Relaxed structures from a DFT study of Y on Si's site in SiGe (F-43m); an ordered alloy

They can include metastable forms, forms that only their symmetry keeps from distorting, and reference structures, such as a clean host or a free molecule. Many lattices were held, and may come from another functional. Learned potentials proposed many of the starting structures, and made any amorphous part.

A supercell with the defect (256 Ge, 255 Si and 1 Y atoms, charge -1), relaxed in r2SCAN:
512
Lattice="-0.0002 0 -22.1871 22.187 0 0.0002 0 -22.187 0" pbc="T T T"
Ge 11.095 -22.184 -22.184
Ge 16.647 -22.184 -22.179
Ge 13.863 -8.327 -22.181
Ge 11.087 -5.55 -22.18
Ge 16.671 -5.551 -22.148
Ge 13.864 -2.739 -22.146
Si 1.379 -20.805 -20.804
Si 6.932 -20.8 -20.8
Si 12.48 -20.796 -20.796
Si 18.013 -20.804 -20.804
Si 4.158 -18.029 -20.801
Si 9.705 -18.025 -20.801
Si 15.252 -18.025 -20.796
Si 20.797 -18.032 -20.804
Si 1.385 -15.255 -20.801
Si 6.932 -15.253 -20.801
Si 12.48 -15.254 -20.8
Si 18.027 -15.255 -20.8
Si 4.16 -12.481 -20.801
Si 9.706 -12.481 -20.8
Si 15.253 -12.481 -20.8
Si 20.8 -12.481 -20.8
Si 1.387 -9.707 -20.801
Si 6.932 -9.707 -20.8
Si 12.481 -9.711 -20.796
Si 18.027 -9.706 -20.8
Si 4.159 -6.933 -20.8
Si 9.702 -6.932 -20.795
Si 15.252 -6.937 -20.796
Si 20.803 -6.93 -20.798
Si 1.387 -4.161 -20.797
Si 6.932 -4.16 -20.799
Si 12.478 -4.161 -20.796
Si 18.073 -4.155 -20.785
Si 4.157 -1.387 -20.801
Si 9.707 -1.386 -20.8
Si 20.779 -1.409 -20.821
Si 15.252 -1.336 -20.774
Ge 13.848 -22.184 -19.387
Ge -0.002 -19.416 -19.416
Ge 5.545 -19.414 -19.413
Ge 11.089 -19.413 -19.413
Ge 16.645 -19.413 -19.412
Ge 2.772 -16.642 -19.414
Ge 8.318 -16.64 -19.413
Ge 13.868 -16.638 -19.41
Ge 19.414 -16.644 -19.414
Ge 0 -13.868 -19.414
Ge 5.546 -13.867 -19.414
Ge 11.093 -13.868 -19.413
Ge 16.641 -13.868 -19.413
Ge 2.773 -11.095 -19.414
Ge 8.32 -11.094 -19.414
Ge 13.866 -11.097 -19.41
Ge 19.413 -11.094 -19.413
Ge -0.001 -8.322 -19.415
Ge 5.546 -8.32 -19.413
Ge 11.093 -8.321 -19.413
Ge 16.639 -8.323 -19.409
Ge 19.413 -5.559 -19.396
Ge 2.775 -5.545 -19.411
Ge 8.316 -5.548 -19.41
Ge 13.869 -5.545 -19.41
Ge 5.545 -2.773 -19.413
Ge 11.09 -2.775 -19.41
Ge 16.642 -2.772 -19.422
Ge 22.18 -2.768 -19.42
Ge 2.769 0 -19.415
Ge 8.319 -0.001 -19.413
Ge 19.412 -0.005 -19.425
Si 4.158 -20.801 -18.028
Si 9.705 -20.8 -18.026
Si 15.252 -20.796 -18.024
Si 20.796 -20.805 -18.034
Si 1.384 -18.029 -18.029
Si 6.932 -18.027 -18.027
Si 12.479 -18.027 -18.026
Si 18.024 -18.026 -18.025
Si 4.159 -15.254 -18.028
Si 9.706 -15.254 -18.027
Si 15.254 -15.252 -18.024
Si 20.799 -15.255 -18.028
Si 1.386 -12.481 -18.027
Si 6.933 -12.48 -18.027
Si 12.48 -12.482 -18.025
Si 18.026 -12.481 -18.027
Si 4.159 -9.707 -18.027
Si 9.706 -9.707 -18.027
Si 15.253 -9.709 -18.024
Si 20.8 -9.708 -18.026
Si 1.386 -6.934 -18.027
Si 6.931 -6.933 -18.025
Si 12.48 -6.933 -18.027
Si 18.027 -6.942 -18.019
Si 4.16 -4.16 -18.025
Si 9.703 -4.16 -18.025
Si 15.258 -4.155 -18.029
Si 20.803 -4.161 -18.027
Si 1.383 -1.389 -18.03
Si 6.932 -1.387 -18.027
Si 12.468 -1.387 -18.015
Si 18.026 -1.386 -18.032
Ge 2.772 -19.414 -16.641
Ge 8.318 -19.414 -16.639
Ge 13.868 -19.411 -16.637
Ge 19.414 -19.416 -16.644
Ge 0 -16.642 -16.641
Ge 5.546 -16.64 -16.64
Ge 11.093 -16.64 -16.639
Ge 16.643 -16.639 -16.638
Ge 2.773 -13.868 -16.64
Ge 8.32 -13.867 -16.64
Ge 13.867 -13.867 -16.637
Ge 19.414 -13.868 -16.64
Ge 0 -11.095 -16.64
Ge 5.547 -11.094 -16.64
Ge 11.094 -11.094 -16.64
Ge 16.64 -11.096 -16.637
Ge 2.773 -8.32 -16.64
Ge 8.32 -8.32 -16.64
Ge 13.867 -8.32 -16.638
Ge 19.412 -8.325 -16.636
Ge 0.002 -5.545 -16.639
Ge 5.546 -5.547 -16.638
Ge 11.093 -5.547 -16.639
Ge 16.64 -5.547 -16.64
Ge 2.771 -2.771 -16.643
Ge 8.318 -2.773 -16.637
Ge 13.866 -2.775 -16.64
Ge 19.413 -2.772 -16.644
Ge -0.001 0 -16.644
Ge 5.545 0 -16.641
Ge 11.088 -0.001 -16.634
Ge 16.641 -0.001 -16.643
Si 1.385 -20.801 -15.256
Si 6.932 -20.801 -15.253
Si 12.48 -20.8 -15.253
Si 18.026 -20.801 -15.256
Si 4.159 -18.027 -15.254
Si 9.706 -18.027 -15.254
Si 15.253 -18.024 -15.252
Si 20.799 -18.029 -15.256
Si 1.386 -15.254 -15.254
Si 6.933 -15.254 -15.254
Si 12.48 -15.253 -15.253
Si 18.027 -15.254 -15.254
Si 4.16 -12.48 -15.254
Si 9.707 -12.48 -15.253
Si 15.253 -12.48 -15.251
Si 20.8 -12.481 -15.254
Si 1.386 -9.707 -15.254
Si 6.933 -9.707 -15.253
Si 12.48 -9.707 -15.253
Si 18.028 -9.71 -15.25
Si 4.16 -6.934 -15.254
Si 9.706 -6.933 -15.253
Si 15.254 -6.932 -15.253
Si 20.801 -6.933 -15.254
Si 1.388 -4.16 -15.254
Si 6.932 -4.16 -15.252
Si 12.481 -4.16 -15.253
Si 18.028 -4.159 -15.255
Si 4.158 -1.387 -15.256
Si 15.254 -1.386 -15.255
Si 20.8 -1.387 -15.256
Si 9.703 -1.386 -15.25
Ge 0 -19.414 -13.869
Ge 5.546 -19.414 -13.867
Ge 11.093 -19.414 -13.867
Ge 16.641 -19.414 -13.868
Ge 2.773 -16.64 -13.868
Ge 8.32 -16.641 -13.866
Ge 13.868 -16.637 -13.866
Ge 19.414 -16.641 -13.868
Ge 0 -13.867 -13.868
Ge 5.547 -13.867 -13.867
Ge 11.094 -13.867 -13.866
Ge 16.641 -13.87 -13.869
Ge 2.773 -11.094 -13.867
Ge 8.32 -11.094 -13.866
Ge 13.867 -11.093 -13.865
Ge 19.413 -11.096 -13.865
Ge 0 -8.32 -13.868
Ge 5.547 -8.32 -13.866
Ge 11.093 -8.321 -13.866
Ge 16.64 -8.321 -13.866
Ge 2.776 -5.547 -13.868
Ge 8.321 -5.547 -13.866
Ge 13.867 -5.547 -13.865
Ge 19.414 -5.547 -13.868
Ge 0 -2.773 -13.869
Ge 5.543 -2.773 -13.87
Ge 11.093 -2.774 -13.866
Ge 16.64 -2.774 -13.868
Ge 2.773 0 -13.868
Ge 8.317 -0.001 -13.864
Ge 13.867 0 -13.867
Ge 19.414 0 -13.869
Si 4.16 -20.801 -12.481
Si 9.706 -20.8 -12.48
Si 15.253 -20.799 -12.481
Si 20.8 -20.8 -12.481
Si 1.386 -18.027 -12.481
Si 6.933 -18.027 -12.48
Si 12.48 -18.025 -12.482
Si 18.026 -18.026 -12.481
Si 4.16 -15.254 -12.48
Si 9.707 -15.253 -12.48
Si 15.253 -15.252 -12.48
Si 20.8 -15.253 -12.481
Si 1.386 -12.48 -12.481
Si 6.933 -12.48 -12.48
Si 12.48 -12.48 -12.479
Si 18.025 -12.483 -12.484
Si 4.16 -9.707 -12.48
Si 9.707 -9.707 -12.479
Si 15.253 -9.706 -12.479
Si 20.8 -9.707 -12.481
Si 1.388 -6.933 -12.483
Si 6.934 -6.933 -12.48
Si 12.48 -6.934 -12.48
Si 18.027 -6.934 -12.481
Si 4.161 -4.16 -12.481
Si 9.707 -4.16 -12.479
Si 15.254 -4.16 -12.479
Si 20.801 -4.16 -12.482
Si 1.387 -1.387 -12.481
Si 6.93 -1.388 -12.484
Si 12.48 -1.386 -12.48
Si 18.027 -1.387 -12.481
Ge 2.774 -19.414 -11.095
Ge 8.321 -19.414 -11.093
Ge 13.866 -19.41 -11.097
Ge 19.414 -19.413 -11.094
Ge 0 -16.64 -11.095
Ge 5.547 -16.641 -11.093
Ge 11.094 -16.64 -11.093
Ge 16.641 -16.638 -11.094
Ge 2.773 -13.867 -11.094
Ge 8.32 -13.867 -11.093
Ge 13.867 -13.866 -11.091
Ge 19.413 -13.864 -11.097
Ge 0 -11.094 -11.094
Ge 5.547 -11.094 -11.093
Ge 11.095 -11.092 -11.092
Ge 16.641 -11.099 -11.099
Ge 2.774 -8.32 -11.094
Ge 8.322 -8.319 -11.092
Ge 13.867 -8.318 -11.091
Ge 19.415 -8.32 -11.094
Ge 0.003 -5.548 -11.097
Ge 5.548 -5.547 -11.093
Ge 11.096 -5.547 -11.092
Ge 16.642 -5.547 -11.092
Ge 2.776 -2.773 -11.095
Ge 8.314 -2.773 -11.099
Ge 13.867 -2.772 -11.092
Ge 19.415 -2.774 -11.094
Ge 0.001 -0.001 -11.095
Ge 5.55 -0.001 -11.097
Ge 11.094 0.001 -11.094
Ge 16.64 0 -11.093
Si 1.388 -20.8 -9.709
Si 6.933 -20.8 -9.707
Si 12.482 -20.796 -9.71
Si 18.027 -20.8 -9.707
Si 4.16 -18.027 -9.707
Si 9.707 -18.027 -9.706
Si 15.252 -18.025 -9.709
Si 20.8 -18.025 -9.708
Si 1.387 -15.254 -9.707
Si 6.934 -15.253 -9.707
Si 12.48 -15.253 -9.706
Si 18.028 -15.25 -9.71
Si 4.16 -12.48 -9.707
Si 9.707 -12.479 -9.707
Si 15.253 -12.479 -9.706
Si 20.8 -12.481 -9.708
Si 1.387 -9.707 -9.707
Si 6.934 -9.707 -9.707
Si 12.481 -9.705 -9.705
Si 18.028 -9.72 -9.72
Si 4.16 -6.933 -9.707
Si 9.708 -6.933 -9.705
Si 15.254 -6.933 -9.706
Si 20.805 -6.932 -9.711
Si 1.389 -4.16 -9.71
Si 6.934 -4.16 -9.707
Si 12.481 -4.159 -9.706
Si 18.029 -4.16 -9.707
Si 4.164 -1.386 -9.711
Si 9.694 -1.385 -9.719
Si 15.253 -1.386 -9.706
Si 20.8 -1.386 -9.707
Ge 13.865 -22.182 -8.325
Ge 19.416 -22.184 -8.318
Ge 0.001 -19.413 -8.324
Ge 5.547 -19.414 -8.32
Ge 11.094 -19.413 -8.319
Ge 16.639 -19.41 -8.323
Ge 2.774 -16.64 -8.321
Ge 8.32 -16.64 -8.319
Ge 13.868 -16.639 -8.318
Ge 19.413 -16.635 -8.325
Ge 0 -13.868 -8.321
Ge 5.547 -13.867 -8.32
Ge 11.093 -13.867 -8.32
Ge 16.641 -13.867 -8.32
Ge 2.774 -11.094 -8.32
Ge 8.322 -11.092 -8.319
Ge 13.867 -11.092 -8.317
Ge 19.415 -11.095 -8.321
Ge 0.001 -8.32 -8.32
Ge 5.547 -8.321 -8.32
Ge 11.096 -8.317 -8.317
Ge 16.64 -8.343 -8.343
Ge 2.775 -5.547 -8.32
Ge 8.321 -5.547 -8.318
Ge 13.873 -5.542 -8.315
Ge 19.42 -5.55 -8.326
Ge 0.004 -2.775 -8.324
Ge 5.547 -2.774 -8.321
Ge 11.071 -2.774 -8.343
Ge 16.638 -2.777 -8.322
Ge 2.779 -0.001 -8.326
Ge 8.32 0.001 -8.32
Si 18.048 -6.98 -6.981
Si 12.433 -1.368 -6.98
Si 4.16 -20.8 -6.934
Si 9.703 -20.796 -6.931
Si 15.254 -20.797 -6.934
Si 20.805 -20.796 -6.933
Si 1.387 -18.027 -6.934
Si 6.931 -18.025 -6.934
Si 12.481 -18.027 -6.932
Si 18.027 -18.016 -6.944
Si 4.16 -15.253 -6.933
Si 9.707 -15.253 -6.933
Si 15.254 -15.253 -6.931
Si 20.801 -15.254 -6.934
Si 1.389 -12.482 -6.934
Si 6.934 -12.48 -6.933
Si 12.48 -12.48 -6.934
Si 18.027 -12.48 -6.934
Si 4.16 -9.707 -6.934
Si 9.708 -9.705 -6.933
Si 15.254 -9.705 -6.932
Si 20.805 -9.711 -6.933
Si 1.387 -6.933 -6.933
Si 6.934 -6.934 -6.934
Si 12.483 -6.931 -6.93
Si 4.161 -4.16 -6.933
Si 9.708 -4.159 -6.933
Si 15.262 -4.155 -6.919
Si 20.805 -4.161 -6.936
Si 1.399 -1.387 -6.946
Si 6.933 -1.386 -6.934
Si 18.028 -1.387 -6.935
Ge 0.026 -22.185 -5.565
Ge 19.416 -19.39 -5.565
Ge 19.42 -8.327 -5.55
Ge 16.691 -5.588 -5.588
Ge 13.823 -2.732 -5.59
Ge 11.089 -22.182 -5.549
Ge 16.675 -22.152 -5.547
Ge 2.777 -19.411 -5.546
Ge 8.316 -19.41 -5.547
Ge 13.87 -19.412 -5.543
Ge 0.004 -16.638 -5.546
Ge 5.548 -16.637 -5.546
Ge 11.095 -16.639 -5.546
Ge 16.64 -16.642 -5.545
Ge 2.777 -13.867 -5.546
Ge 8.322 -13.866 -5.546
Ge 13.867 -13.865 -5.546
Ge 19.414 -13.868 -5.547
Ge 0.003 -11.097 -5.548
Ge 5.548 -11.093 -5.546
Ge 11.097 -11.092 -5.546
Ge 16.642 -11.093 -5.547
Ge 2.775 -8.32 -5.547
Ge 8.322 -8.318 -5.546
Ge 13.874 -8.313 -5.539
Ge 0.003 -5.545 -5.544
Ge 5.549 -5.547 -5.547
Ge 11.099 -5.541 -5.541
Ge 2.774 -2.775 -5.547
Ge 8.321 -2.772 -5.547
Ge 19.455 -2.739 -5.549
Ge 5.547 0 -5.546
Si 1.39 -20.796 -4.162
Si 6.933 -20.799 -4.16
Si 12.479 -20.797 -4.159
Si 18.078 -20.778 -4.158
Si 4.162 -18.024 -4.16
Si 9.704 -18.025 -4.161
Si 15.26 -18.031 -4.154
Si 20.805 -18.025 -4.162
Si 1.389 -15.252 -4.16
Si 6.934 -15.252 -4.16
Si 12.482 -15.253 -4.159
Si 18.028 -15.255 -4.159
Si 4.162 -12.48 -4.16
Si 9.708 -12.479 -4.16
Si 15.254 -12.479 -4.159
Si 20.801 -12.481 -4.16
Si 1.389 -9.709 -4.161
Si 6.934 -9.706 -4.16
Si 12.481 -9.705 -4.159
Si 18.028 -9.705 -4.16
Si 4.161 -6.932 -4.16
Si 9.708 -6.933 -4.159
Si 15.26 -6.916 -4.153
Si 20.804 -6.937 -4.161
Si 1.384 -4.155 -4.155
Si 6.935 -4.16 -4.16
Si 12.495 -4.155 -4.151
Si 18.102 -4.192 -4.192
Si 4.159 -1.386 -4.16
Si 9.708 -1.386 -4.16
Si 15.216 -1.32 -4.198
Si 20.826 -1.336 -4.161
Ge 15.85 -3.57 -3.564
Ge 19.422 -22.184 -2.766
Ge 0.002 -19.413 -2.769
Ge 5.545 -19.414 -2.772
Ge 11.09 -19.41 -2.774
Ge 16.643 -19.424 -2.77
Ge 2.776 -16.639 -2.771
Ge 8.319 -16.638 -2.773
Ge 13.868 -16.642 -2.773
Ge 19.414 -16.644 -2.772
Ge 0.001 -13.868 -2.773
Ge 5.545 -13.87 -2.772
Ge 11.093 -13.867 -2.773
Ge 16.64 -13.868 -2.773
Ge 2.777 -11.095 -2.773
Ge 8.314 -11.099 -2.773
Ge 13.867 -11.093 -2.771
Ge 19.414 -11.093 -2.773
Ge 0.004 -8.323 -2.775
Ge 5.547 -8.321 -2.773
Ge 11.071 -8.343 -2.773
Ge 16.637 -8.321 -2.776
Ge 2.773 -5.547 -2.774
Ge 8.321 -5.547 -2.771
Ge 5.546 -2.774 -2.773
Ge 11.092 -2.777 -2.775
Ge 22.178 -2.772 -2.771
Ge 2.77 -0.001 -2.772
Ge 8.32 0 -2.773
Ge 13.867 -22.152 -2.739
Ge 13.826 -5.588 -2.722
Ge 19.453 -5.551 -2.742
Y 17.507 -1.833 -1.908
Si 4.158 -20.801 -1.387
Si 9.707 -20.8 -1.386
Si 20.797 -20.803 -1.401
Si 1.388 -18.025 -1.389
Si 6.933 -18.026 -1.387
Si 12.469 -18.016 -1.386
Si 18.027 -18.03 -1.386
Si 4.16 -15.254 -1.386
Si 15.254 -15.255 -1.385
Si 20.8 -15.255 -1.387
Si 9.703 -15.25 -1.386
Si 1.387 -12.481 -1.387
Si 6.93 -12.483 -1.388
Si 12.48 -12.48 -1.386
Si 18.027 -12.48 -1.387
Si 4.163 -9.71 -1.386
Si 9.694 -9.72 -1.385
Si 15.253 -9.705 -1.386
Si 20.8 -9.706 -1.386
Si 12.432 -6.98 -1.365
Si 1.395 -6.942 -1.386
Si 6.933 -6.934 -1.386
Si 18.026 -6.934 -1.387
Si 4.158 -4.159 -1.386
Si 9.707 -4.16 -1.385
Si 1.382 -1.386 -1.387
Si 6.933 -1.387 -1.387
Si 12.479 -1.387 -1.386
Si 15.255 -20.778 -1.335
Si 15.221 -4.192 -1.312
Si 20.816 -4.155 -1.34
Ge 2.77 -19.416 0.001
Ge 8.319 -19.413 0
Ge 13.849 -19.391 0.002
Ge 19.412 -19.422 -0.001
Ge -0.001 -16.644 0
Ge 5.545 -16.641 0.001
Ge 11.088 -16.635 -0.001
Ge 16.641 -16.644 0.001
Ge 2.773 -13.868 0
Ge 8.317 -13.864 -0.001
Ge 13.867 -13.868 0
Ge 19.414 -13.868 0
Ge 0 -11.094 0
Ge 5.549 -11.096 -0.001
Ge 11.093 -11.095 0.002
Ge 16.64 -11.093 0.001
Ge 2.778 -8.325 -0.002
Ge 8.319 -8.321 0.002
Ge 19.415 -8.317 0.002
Ge 0.018 -5.558 0
Ge 5.546 -5.547 0
Ge 2.769 -2.772 -0.001
Ge 8.32 -2.774 0.001
Ge 19.384 -2.755 -0.029
Ge 5.545 0 0
Ge 22.175 -0.005 -0.001
